Relaxed structures: Zn0.6875Cd0.3125S0.375Se0.4375Te0.1875/Zn0.5Cd0.5Se on Zn0.75Cd0.25Se(001)

Each layer is strained to the substrate's lattice, and an alloy is one quasirandom cell.

Bulk Zn0.6875Cd0.3125S0.375Se0.4375Te0.1875, strained in its (001) plane (5 Cd, 6 S, 7 Se, 3 Te and 11 Zn atoms), relaxed in r2SCAN+rVV10:
32
Lattice="8.1515 0 0 0 8.1515 0 0 0 11.5616" pbc="T T T"
Zn 4.072 0.033 0.594
Zn 0.103 4.148 0.598
Zn 3.993 4.059 0.554
Zn 0.016 8.116 0.61
Se 6.112 0.054 1.981
Te 6.115 4.028 2.005
Se 2.058 4.116 2.036
Se 2.058 8.101 2.057
Zn 2 2.054 3.371
Zn 6.196 1.949 3.492
Zn 2.119 6.066 3.552
Cd 6.01 6.192 3.69
Se 0.045 2.097 4.844
Te 4.071 2.132 4.969
Se 0.138 6.064 4.993
S 3.911 5.92 5.096
Cd 0.092 0.059 6.453
Cd 3.975 8 6.477
Cd 8.119 4.032 6.679
Zn 4.064 4.14 6.68
S 2.145 3.986 8.038
S 5.981 4.117 8.136
Se 2.034 0.103 8.172
Te 6.113 8.137 8.196
Zn 2.133 2.137 9.471
Cd 2.048 6.038 9.531
Zn 6.016 2.217 9.554
Zn 6.089 5.963 9.63
Se 0.04 2.09 10.81
S 4.036 2.066 10.853
S 8.068 6.103 10.909
S 4.153 6.107 10.954

Bulk Zn0.5Cd0.5Se, strained in its (001) plane (8 Cd, 16 Se and 8 Zn atoms), relaxed in r2SCAN+rVV10:
32
Lattice="8.1515 0 0 0 8.1515 0 0 0 12.0506" pbc="T T T"
Zn 0.047 0.044 0.829
Cd 4.031 0.044 0.827
Cd 0.045 4.031 0.813
Cd 4.023 4.023 0.819
Se 6.228 0.12 2.269
Se 1.923 0.003 2.403
Se 6.111 3.962 2.399
Se 2.033 4.08 2.532
Zn 2.003 2.004 3.833
Zn 6.158 1.998 3.826
Zn 1.995 6.155 3.841
Cd 6.157 6.158 3.833
Se 4.08 1.923 5.144
Se 0.004 2.035 5.27
Se 3.962 6.226 5.273
Se 0.117 6.11 5.399
Zn 0.034 0.037 6.706
Zn 4.033 0.044 6.699
Zn 0.041 4.031 6.717
Cd 4.03 4.032 6.716
Se 6.109 0.006 8.009
Se 2.033 0.117 8.141
Se 6.228 4.079 8.146
Se 1.916 3.959 8.28
Zn 1.993 1.99 9.722
Cd 6.16 1.992 9.73
Cd 1.993 6.159 9.717
Cd 6.167 6.168 9.724
Se 3.96 2.031 11.158
Se 0.121 1.915 11.3
Se 4.08 6.11 11.297
Se 0.006 6.232 11.439

A superlattice of the two layers (18 Cd, 7 S, 36 Se, 5 Te and 30 Zn atoms), relaxed in r2SCAN:
96
Lattice="8.1515 0 0 0 8.1515 0 0 0 35.4113" pbc="T T T"
Zn 3.961 4.046 0.508
Zn 0.146 4.088 0.553
Zn 4.043 0.025 0.689
Zn 0.074 8.15 0.731
Te 6.12 4.039 1.932
Se 6.121 0.034 2.025
Se 2.065 4.083 2.055
Se 2.077 8.108 2.186
Zn 2.014 2.07 3.449
Zn 6.199 1.978 3.473
Zn 2.121 6.031 3.593
Cd 6.025 6.15 3.703
Se 0.027 2.108 4.872
Te 4.105 2.147 5.001
Se 0.138 6.052 5.03
S 3.927 5.913 5.118
Cd 0.079 0.06 6.478
Cd 3.982 8.003 6.493
Cd 8.114 4.029 6.718
Zn 4.07 4.144 6.707
S 2.151 3.988 8.056
Se 2.037 0.111 8.192
S 5.976 4.122 8.16
Te 6.105 8.131 8.235
Zn 2.135 2.149 9.5
Cd 2.063 6.039 9.549
Zn 6.003 2.225 9.569
Zn 6.079 5.952 9.664
Se 0.03 2.115 10.814
S 4.033 2.094 10.891
S 8.068 6.082 10.91
S 4.152 6.083 11.001
Zn 4.068 0.038 12.149
Zn 8.149 8.118 12.117
Zn 3.99 4.056 12.217
Zn 0.09 4.153 12.197
Se 6.125 0.066 13.502
Se 2.019 8.109 13.545
Te 6.136 4.026 13.666
Se 2.019 4.128 13.683
Zn 1.933 1.997 14.924
Zn 6.255 1.895 15.091
Zn 2.069 6.165 15.117
Cd 6.037 6.262 15.267
Te 4.043 2.002 16.442
Se 0.068 1.897 16.528
S 3.891 6.146 16.583
Se 0.129 6.235 16.649
Zn 0.069 0.02 18.129
Cd 0.039 4.031 18.083
Cd 4.001 4.16 18.16
Cd 3.985 8.073 18.236
Se 6.242 0.072 19.581
Se 6.118 3.989 19.701
Se 1.879 8.144 19.78
Se 1.999 4.084 19.857
Zn 6.151 1.993 21.109
Zn 2.002 2.015 21.176
Zn 1.967 6.137 21.195
Cd 6.177 6.146 21.193
Se 4.089 1.923 22.462
Se 8.138 2.032 22.589
Se 3.958 6.222 22.599
Se 0.115 6.102 22.77
Zn 0.029 0.045 24.048
Zn 4.034 0.043 24.027
Cd 4.03 4.027 24.044
Zn 0.031 4.012 24.056
Se 6.105 0.007 25.345
Se 2.036 0.118 25.471
Se 6.222 4.076 25.481
Se 1.914 3.957 25.609
Cd 1.995 6.159 27.05
Zn 1.996 1.99 27.05
Cd 6.168 1.993 27.066
Cd 6.175 6.167 27.056
Se 3.965 2.037 28.478
Se 0.126 1.913 28.634
Se 4.086 6.098 28.626
Se 0.008 6.235 28.779
Zn 0.044 0.047 30.226
Cd 4.06 0.045 30.184
Cd 0.047 4.028 30.199
Cd 4.033 4.013 30.207
Se 6.224 0.143 31.671
Se 1.957 0.014 31.756
Se 6.118 3.939 31.794
Se 2.04 4.077 31.913
Zn 2.019 1.991 33.209
Zn 2.039 6.176 33.19
Cd 6.132 6.152 33.19
Zn 6.153 2.002 33.272
Se 4.052 1.976 34.589
Se 0.048 1.993 34.663
Se 0.131 6.168 34.696
Se 3.968 6.165 34.677
